Relaxed structures from a DFT study of PCl3 adsorbed on Si(100)-(2×1), with one OH and one H on each dimer, and every OH on the same side of the row

They can include metastable forms and reference structures, such as a clean host or a free molecule. Learned potentials proposed many of the starting structures, and made any amorphous part.

A slab (Cl3H24O4PSi56), relaxed in r2SCAN+rVV10 with the first 32 atoms held:
88
Lattice="10.8715 0 0 0 10.8715 0 0 0 32" pbc="T T F"
H 0.806 0.806 5.006
H 6.239 0.804 5
H 1.912 1.912 5.006
H 7.35 1.914 5
H 3.524 3.524 5.006
H 8.957 3.522 5
H 4.63 4.63 5.006
H 10.068 4.632 5
H 0.804 6.239 5
H 6.242 6.242 5.006
H 7.348 7.348 5.006
H 1.914 7.35 5
H 3.522 8.957 5
H 8.959 8.959 5.006
H 4.632 10.068 5
H 10.066 10.066 5.006
Si 0 0 5.928
Si 5.436 0 5.928
Si 2.718 2.718 5.928
Si 8.154 2.718 5.928
Si 0 5.436 5.928
Si 5.436 5.436 5.928
Si 2.718 8.154 5.928
Si 8.154 8.154 5.928
Si 4.077 1.359 7.287
Si 9.513 1.359 7.287
Si 1.359 4.077 7.287
Si 6.795 4.077 7.287
Si 4.077 6.795 7.287
Si 9.513 6.795 7.287
Si 1.359 9.513 7.287
Si 6.795 9.513 7.287
Si 8.126 0.032 8.643
Si 5.456 2.705 8.646
Si 10.852 2.729 8.649
Si 8.174 5.41 8.641
Si 2.7 5.454 8.645
Si 0.028 8.128 8.638
Si 5.423 8.175 8.643
Si 2.724 10.861 8.645
Si 4.08 4.083 9.936
Si 6.794 6.782 9.927
Si 9.521 9.52 9.899
Si 1.344 1.351 9.958
Si 6.805 1.383 10.085
Si 9.498 4.057 10.073
Si 1.356 6.785 10.076
Si 4.084 9.532 10.054
Si 8.193 8.145 11.206
Si 2.727 2.713 11.255
Si 5.452 5.426 11.269
Si 10.82 10.865 11.279
Si 2.744 8.155 11.433
Si 5.42 0.042 11.458
Si 8.137 2.742 11.521
Si 10.87 5.392 11.458
Si 6.824 9.397 12.621
Si 1.43 3.993 12.735
Si 4.146 6.745 12.714
Si 9.414 6.798 12.693
Si 1.357 9.608 12.677
Si 9.588 1.339 12.795
Si 4.024 1.468 12.768
Si 6.713 4.162 12.809
Si 10.735 8.297 13.908
Si 8.326 10.591 13.932
Si 2.26 0.488 13.967
Si 0.553 2.187 13.99
Si 4.89 3.284 14.022
Si 3.166 5.014 13.961
Si 7.62 5.981 13.991
Si 5.912 7.692 13.954
H 9.579 9.431 14.244
H 2.628 0.03 15.331
Cl 8.441 2.803 15.363
H 5.252 2.904 15.413
O 2.624 5.694 15.384
H 8.017 5.72 15.398
O 0.348 7.768 15.366
O 5.444 8.232 15.44
O 7.684 10.772 15.414
H 1.149 7.223 15.455
H 7.918 0.766 15.82
H 5.977 8.931 15.835
H 2.442 5.034 16.075
P 0.061 2.733 16.173
Cl 2.263 2.833 16.643
Cl 10.67 0.771 16.834

A slab (Cl3H24O4PSi56), relaxed in r2SCAN+rVV10 with the first 32 atoms held:
88
Lattice="10.8715 0 0 0 10.8715 0 0 0 32" pbc="T T F"
H 0.806 0.806 5.006
H 6.239 0.804 5
H 1.912 1.912 5.006
H 7.35 1.914 5
H 3.524 3.524 5.006
H 8.957 3.522 5
H 4.63 4.63 5.006
H 10.068 4.632 5
H 0.804 6.239 5
H 6.242 6.242 5.006
H 7.348 7.348 5.006
H 1.914 7.35 5
H 3.522 8.957 5
H 8.959 8.959 5.006
H 4.632 10.068 5
H 10.066 10.066 5.006
Si 0 0 5.928
Si 5.436 0 5.928
Si 2.718 2.718 5.928
Si 8.154 2.718 5.928
Si 0 5.436 5.928
Si 5.436 5.436 5.928
Si 2.718 8.154 5.928
Si 8.154 8.154 5.928
Si 4.077 1.359 7.287
Si 9.513 1.359 7.287
Si 1.359 4.077 7.287
Si 6.795 4.077 7.287
Si 4.077 6.795 7.287
Si 9.513 6.795 7.287
Si 1.359 9.513 7.287
Si 6.795 9.513 7.287
Si 8.13 0.021 8.644
Si 5.452 2.694 8.645
Si 10.85 2.743 8.643
Si 8.18 5.417 8.642
Si 2.694 5.458 8.645
Si 0.019 8.128 8.644
Si 5.414 8.178 8.643
Si 2.742 10.855 8.644
Si 1.363 1.368 9.924
Si 4.065 4.07 9.925
Si 6.801 6.8 9.919
Si 9.506 9.504 9.922
Si 6.79 1.356 10.078
Si 9.52 4.084 10.079
Si 1.356 6.791 10.082
Si 4.079 9.517 10.077
Si 5.456 5.415 11.218
Si 0.019 10.851 11.22
Si 2.711 2.719 11.27
Si 8.154 8.149 11.26
Si 8.159 2.717 11.458
Si 0.008 5.432 11.496
Si 2.722 8.152 11.466
Si 5.437 10.867 11.485
Si 9.59 1.275 12.673
Si 4.009 1.423 12.738
Si 6.736 4.137 12.716
Si 4.16 6.71 12.678
Si 9.448 6.86 12.742
Si 1.301 9.578 12.724
Si 1.42 4.005 12.781
Si 6.856 9.44 12.753
Si 2.214 0.498 13.949
Si 4.948 3.216 13.937
Si 3.252 4.941 13.94
Si 7.652 5.926 13.939
Si 5.92 7.62 13.942
Si 10.362 8.678 13.925
Si 8.656 10.394 13.939
Si 0.467 2.178 13.955
H 2.573 0.121 15.35
H 5.318 2.863 15.341
H 7.999 5.537 15.338
H 10.728 8.355 15.338
O 10.691 2.449 15.464
O 2.847 5.415 15.487
O 5.321 7.931 15.468
O 8.201 10.841 15.473
H 8.755 0.644 15.882
H 3.42 6.089 15.873
H 0.347 2.916 16.124
H 5.872 8.461 16.052
P 0.343 6.114 16.787
Cl 1.676 7.472 17.58
Cl 9.502 6.721 17.767
Cl 0.81 4.442 17.939

A slab (Cl3H24O4PSi56), relaxed in r2SCAN+rVV10 with the first 32 atoms held:
88
Lattice="10.8715 0 0 0 10.8715 0 0 0 32" pbc="T T F"
H 0.806 0.806 5.006
H 6.239 0.804 5
H 1.912 1.912 5.006
H 7.35 1.914 5
H 3.524 3.524 5.006
H 8.957 3.522 5
H 4.63 4.63 5.006
H 10.068 4.632 5
H 0.804 6.239 5
H 6.242 6.242 5.006
H 7.348 7.348 5.006
H 1.914 7.35 5
H 3.522 8.957 5
H 8.959 8.959 5.006
H 4.632 10.068 5
H 10.066 10.066 5.006
Si 0 0 5.928
Si 5.436 0 5.928
Si 2.718 2.718 5.928
Si 8.154 2.718 5.928
Si 0 5.436 5.928
Si 5.436 5.436 5.928
Si 2.718 8.154 5.928
Si 8.154 8.154 5.928
Si 4.077 1.359 7.287
Si 9.513 1.359 7.287
Si 1.359 4.077 7.287
Si 6.795 4.077 7.287
Si 4.077 6.795 7.287
Si 9.513 6.795 7.287
Si 1.359 9.513 7.287
Si 6.795 9.513 7.287
Si 8.13 0.025 8.649
Si 5.459 2.703 8.642
Si 10.857 2.719 8.644
Si 8.165 5.427 8.643
Si 2.692 5.464 8.647
Si 0.026 8.134 8.648
Si 5.439 8.165 8.643
Si 2.722 10.851 8.635
Si 4.08 4.086 9.92
Si 9.517 9.518 9.931
Si 1.336 1.323 9.955
Si 9.507 4.072 10.035
Si 6.822 6.813 9.972
Si 4.077 9.507 10.022
Si 6.793 1.365 10.079
Si 1.359 6.804 10.092
Si 2.727 2.695 11.213
Si 5.432 5.448 11.259
Si 8.212 8.179 11.308
Si 10.845 10.829 11.32
Si 10.847 5.411 11.438
Si 5.392 10.868 11.424
Si 8.164 2.741 11.457
Si 2.764 8.171 11.456
Si 4.005 1.423 12.713
Si 1.431 3.998 12.654
Si 6.725 4.149 12.719
Si 6.786 9.437 12.679
Si 9.585 1.339 12.752
Si 4.133 6.723 12.764
Si 9.46 6.811 12.773
Si 1.364 9.58 12.753
Si 4.928 3.215 13.909
Si 3.209 4.876 13.925
H 1.362 6.777 13.909
Si 8.015 0.075 13.96
Si 2.225 0.537 13.97
Si 0.519 2.267 13.965
Si 7.633 5.927 13.968
Si 5.929 7.65 13.976
Si 0.329 7.858 13.974
O 6.901 1.071 14.656
H 7.215 1.72 15.293
H 5.213 2.937 15.345
H 2.613 0.194 15.369
H 7.962 5.544 15.372
O 0.071 2.77 15.478
O 2.777 5.017 15.517
O 5.48 8.075 15.514
Cl 8.86 9.918 15.581
H 0.634 3.453 15.862
H 2.669 5.906 15.881
H 6.131 8.562 16.029
P 0.384 8.149 16.279
Cl 2.476 8.072 16.39
Cl 10.713 6.195 16.755

A slab (Cl3H24O4PSi56), relaxed in r2SCAN+rVV10 with the first 32 atoms held:
88
Lattice="10.8715 0 0 0 10.8715 0 0 0 32" pbc="T T F"
H 0.806 0.806 5.006
H 6.239 0.804 5
H 1.912 1.912 5.006
H 7.35 1.914 5
H 3.524 3.524 5.006
H 8.957 3.522 5
H 4.63 4.63 5.006
H 10.068 4.632 5
H 0.804 6.239 5
H 6.242 6.242 5.006
H 7.348 7.348 5.006
H 1.914 7.35 5
H 3.522 8.957 5
H 8.959 8.959 5.006
H 4.632 10.068 5
H 10.066 10.066 5.006
Si 0 0 5.928
Si 5.436 0 5.928
Si 2.718 2.718 5.928
Si 8.154 2.718 5.928
Si 0 5.436 5.928
Si 5.436 5.436 5.928
Si 2.718 8.154 5.928
Si 8.154 8.154 5.928
Si 4.077 1.359 7.287
Si 9.513 1.359 7.287
Si 1.359 4.077 7.287
Si 6.795 4.077 7.287
Si 4.077 6.795 7.287
Si 9.513 6.795 7.287
Si 1.359 9.513 7.287
Si 6.795 9.513 7.287
Si 8.133 0.025 8.644
Si 5.46 2.708 8.645
Si 10.847 2.739 8.644
Si 8.165 5.41 8.644
Si 2.698 5.461 8.646
Si 0.033 8.135 8.641
Si 5.412 8.174 8.646
Si 2.736 10.84 8.642
Si 1.35 1.345 9.915
Si 4.088 4.094 9.931
Si 6.777 6.781 9.929
Si 9.528 9.521 9.914
Si 6.799 1.371 10.076
Si 9.504 4.074 10.077
Si 1.37 6.804 10.084
Si 4.069 9.503 10.082
Si 2.746 2.683 11.202
Si 8.193 8.12 11.197
Si 10.867 0.003 11.267
Si 5.416 5.455 11.3
Si 5.436 0.002 11.45
Si 8.153 2.721 11.495
Si 0.002 5.435 11.453
Si 2.727 8.147 11.513
Si 1.435 3.975 12.632
Si 6.887 9.422 12.62
Si 4.017 1.417 12.722
Si 9.455 6.853 12.723
Si 1.294 9.587 12.742
Si 9.573 1.296 12.77
Si 6.726 4.152 12.751
Si 4.128 6.736 12.843
Si 2.218 0.515 13.944
Si 0.52 2.245 13.943
Si 4.931 3.21 13.946
Si 3.158 4.86 13.949
Si 5.993 7.704 13.949
Si 10.368 8.653 13.938
Si 8.62 10.329 13.916
Si 7.662 5.947 13.954
H 2.593 0.164 15.347
H 10.711 8.289 15.347
H 5.279 2.832 15.351
O 2.434 5.014 15.443
H 8.05 5.594 15.353
O 7.949 10.59 15.431
O 0.109 2.755 15.467
O 5.723 8.349 15.469
H 6.31 9.091 15.68
H 0.675 3.461 15.806
H 8.473 0.218 16.065
H 2.982 5.354 16.16
Cl 2.802 8.042 16.755
Cl 5.042 5.826 17.269
P 4.505 7.749 17.877
Cl 3.635 7.273 19.692

A slab (Cl3H24O4PSi56), relaxed in r2SCAN+rVV10 with the first 32 atoms held:
88
Lattice="10.8715 0 0 0 10.8715 0 0 0 32" pbc="T T F"
H 0.806 0.806 5.006
H 6.239 0.804 5
H 1.912 1.912 5.006
H 7.35 1.914 5
H 3.524 3.524 5.006
H 8.957 3.522 5
H 4.63 4.63 5.006
H 10.068 4.632 5
H 0.804 6.239 5
H 6.242 6.242 5.006
H 7.348 7.348 5.006
H 1.914 7.35 5
H 3.522 8.957 5
H 8.959 8.959 5.006
H 4.632 10.068 5
H 10.066 10.066 5.006
Si 0 0 5.928
Si 5.436 0 5.928
Si 2.718 2.718 5.928
Si 8.154 2.718 5.928
Si 0 5.436 5.928
Si 5.436 5.436 5.928
Si 2.718 8.154 5.928
Si 8.154 8.154 5.928
Si 4.077 1.359 7.287
Si 9.513 1.359 7.287
Si 1.359 4.077 7.287
Si 6.795 4.077 7.287
Si 4.077 6.795 7.287
Si 9.513 6.795 7.287
Si 1.359 9.513 7.287
Si 6.795 9.513 7.287
Si 8.133 0.023 8.644
Si 5.461 2.699 8.643
Si 10.848 2.74 8.645
Si 8.174 5.41 8.643
Si 2.696 5.46 8.643
Si 0.025 8.136 8.644
Si 5.412 8.176 8.644
Si 2.734 10.849 8.645
Si 1.348 1.353 9.927
Si 4.081 4.083 9.919
Si 6.789 6.787 9.919
Si 9.517 9.517 9.924
Si 6.803 1.365 10.079
Si 9.511 4.074 10.083
Si 1.362 6.799 10.08
Si 4.072 9.511 10.079
Si 2.736 2.701 11.222
Si 8.172 8.13 11.221
Si 5.437 5.432 11.256
Si 10.866 10.869 11.267
Si 8.161 2.715 11.494
Si 0.003 5.436 11.47
Si 2.72 8.151 11.489
Si 5.443 10.869 11.46
Si 4.024 1.425 12.714
Si 1.44 3.995 12.686
Si 6.731 4.147 12.737
Si 9.451 6.86 12.729
Si 6.871 9.423 12.674
Si 1.291 9.579 12.742
Si 9.574 1.284 12.773
Si 4.144 6.723 12.751
Si 2.235 0.505 13.932
Si 0.52 2.231 13.945
Si 4.936 3.216 13.941
Si 3.204 4.909 13.944
Si 7.654 5.944 13.944
Si 5.947 7.666 13.946
Si 10.364 8.656 13.952
Si 8.615 10.337 13.955
H 2.662 0.123 15.313
H 5.292 2.841 15.344
H 8.025 5.581 15.346
H 10.719 8.275 15.353
O 0.058 2.713 15.476
O 2.613 5.236 15.469
O 5.482 8.121 15.475
O 7.952 10.61 15.456
H 0.612 3.395 15.874
H 6.029 8.806 15.878
H 3.149 5.806 16.028
H 8.446 0.245 16.112
P 0.433 0.307 17.128
Cl 1.823 1.579 17.953
Cl 9.592 0.934 18.124
Cl 0.857 9.462 18.182
